Relaxed structures: P63/mmc RhTe(10-10) on P63/mmc Ru(0001)

3 cells of RhTe(10-10) on 11 of Ru(0001), with [1-21-3] along [5-4-10]; the film is strained by +3.8% and −2.2% in the plane and −0.5% along its normal. The learned potential PET-MAD placed the film on the substrate, for up to three pairs of terminations. DFT then relaxed up to 6 Å on each side of the interface, with the rest of the substrate held and the rest of the film rigid, and the same atoms of each slab alone.

The interface (24 Rh, 66 Ru and 24 Te atoms), relaxed in r2SCAN+rVV10:
114
Lattice="-1.3496 7.0126 0 -9.4471 -2.3375 0 0 0 38.4" pbc="T T F"
Ru -9.446 -0.78 6.8
Ru -6.747 -0.78 6.8
Ru -4.048 -0.78 6.8
Ru -8.097 1.557 6.8
Ru -5.398 1.557 6.8
Ru -2.698 1.557 6.8
Ru -9.446 3.895 6.8
Ru -6.747 3.895 6.8
Ru -4.048 3.895 6.8
Ru -1.349 3.895 6.8
Ru -2.698 6.232 6.8
Ru -8.097 -1.558 8.852
Ru -9.447 0.78 8.852
Ru -6.748 0.779 8.852
Ru -4.049 0.78 8.852
Ru -1.349 0.779 8.852
Ru -8.097 3.117 8.852
Ru -5.398 3.117 8.852
Ru -2.699 3.117 8.852
Ru -6.748 5.455 8.852
Ru -4.049 5.455 8.852
Ru -1.349 5.455 8.852
Ru -9.448 -0.78 11.004
Ru -6.749 -0.78 11.004
Ru -4.049 -0.78 11.004
Ru -8.098 1.557 11.004
Ru -5.399 1.557 11.004
Ru -2.7 1.557 11.004
Ru -9.448 3.895 11.004
Ru -6.749 3.895 11.004
Ru -4.049 3.895 11.004
Ru -1.35 3.895 11.004
Ru -2.7 6.232 11.004
Ru -6.741 0.781 13.147
Ru -4.051 0.769 13.131
Ru -1.347 0.775 13.141
Ru -8.105 3.114 13.147
Ru -5.396 3.113 13.139
Ru -2.697 3.113 13.14
Ru -4.043 5.45 13.145
Ru -1.342 5.45 13.148
Ru -8.095 -1.563 13.151
Ru -9.447 0.777 13.155
Ru -6.753 5.447 13.152
Ru -5.375 1.575 15.242
Ru -9.463 -0.778 15.274
Ru -6.769 -0.761 15.274
Ru -4.039 -0.797 15.26
Ru -2.682 1.538 15.261
Ru -8.098 1.565 15.265
Ru -9.438 3.905 15.291
Ru -6.75 3.858 15.271
Ru -4.077 3.899 15.27
Ru -1.353 3.903 15.289
Ru -2.701 6.246 15.261
Ru -9.425 0.77 17.335
Ru -6.726 0.85 17.317
Ru -4.024 0.786 17.285
Ru -2.776 3.07 17.315
Ru -6.82 5.392 17.294
Ru -1.355 5.52 17.332
Ru -8.094 -1.549 17.397
Ru -1.368 0.793 17.358
Ru -8.11 3.129 17.355
Ru -5.397 3.112 17.404
Ru -4.042 5.458 17.375
Te -1.597 4.023 19.413
Te -4.24 -1.037 19.508
Te -7.299 0.037 19.643
Rh -4.913 1.497 19.623
Rh -7.96 4.466 19.623
Rh -2.796 6.422 19.611
Rh -0.365 1.738 19.686
Rh -4.092 3.966 19.838
Rh -8.79 2.021 20.514
Te -2.773 1.226 21.285
Te -6.398 2.949 21.268
Te -10.052 4.345 21.307
Te -3.541 4.672 22.477
Te -5.749 -0.712 22.565
Te -9.358 0.776 22.662
Rh -8.083 -1.395 23.642
Rh -3.388 -0.15 23.591
Rh -2.308 2.545 23.612
Rh -5.897 4.107 23.644
Rh -1.18 5.282 23.622
Rh -7.009 1.399 23.706
Te -1.039 0.409 24.794
Te -4.638 1.967 24.794
Te -8.237 3.526 24.794
Te -7.561 0.019 25.921
Te -1.713 3.915 25.921
Te -5.312 5.473 25.921
Rh -5.202 0.602 27.103
Rh -0.473 1.771 27.104
Rh -8.8 2.16 27.103
Rh -4.072 3.329 27.104
Rh -7.671 4.887 27.104
Rh -2.952 6.056 27.103
Te -2.837 1.189 28.177
Te -6.436 2.747 28.177
Te -10.035 4.306 28.177
Te -5.763 -0.758 29.437
Te -9.362 0.801 29.437
Te -3.514 4.697 29.437
Rh -8.159 -1.414 30.381
Rh -3.367 -0.108 30.376
Rh -6.965 1.45 30.376
Rh -2.311 2.482 30.381
Rh -5.91 4.04 30.381
Rh -1.117 5.346 30.376
Te -1.039 0.41 31.628
Te -4.638 1.968 31.628
Te -8.237 3.526 31.628

The strained slab of P63/mmc RhTe(10-10) alone (24 Rh and 24 Te atoms), relaxed in r2SCAN+rVV10:
48
Lattice="-1.3496 7.0126 0 -9.4471 -2.3375 0 0 0 25.6" pbc="T T F"
Te -7.537 0.07 6.559
Te -1.688 3.966 6.559
Te -5.287 5.525 6.559
Rh -5.21 0.592 7.816
Rh -0.415 1.885 7.817
Rh -8.809 2.151 7.816
Rh -4.014 3.443 7.817
Rh -7.613 5.001 7.817
Rh -2.961 6.047 7.816
Te -2.813 1.239 8.745
Te -6.412 2.798 8.745
Te -10.011 4.356 8.745
Te -5.737 -0.709 9.997
Te -9.336 0.85 9.997
Te -3.488 4.746 9.997
Rh -8.086 -1.3 11.075
Rh -3.388 -0.119 11.076
Rh -6.987 1.44 11.076
Rh -2.238 2.596 11.075
Rh -5.837 4.155 11.075
Rh -1.138 5.336 11.076
Te -1.013 0.46 12.237
Te -4.612 2.019 12.237
Te -8.211 3.577 12.237
Te -7.535 0.07 13.364
Te -1.687 3.966 13.364
Te -5.286 5.524 13.364
Rh -5.176 0.653 14.547
Rh -0.447 1.822 14.548
Rh -8.774 2.212 14.547
Rh -4.046 3.38 14.548
Rh -7.645 4.939 14.548
Rh -2.926 6.108 14.547
Te -2.812 1.24 15.621
Te -6.41 2.799 15.621
Te -10.009 4.357 15.621
Te -5.737 -0.706 16.881
Te -9.336 0.852 16.881
Te -3.488 4.748 16.881
Rh -8.133 -1.363 17.825
Rh -3.341 -0.057 17.82
Rh -6.94 1.501 17.82
Rh -2.285 2.533 17.825
Rh -5.884 4.091 17.825
Rh -1.091 5.397 17.82
Te -1.013 0.461 19.072
Te -4.612 2.019 19.072
Te -8.211 3.578 19.072
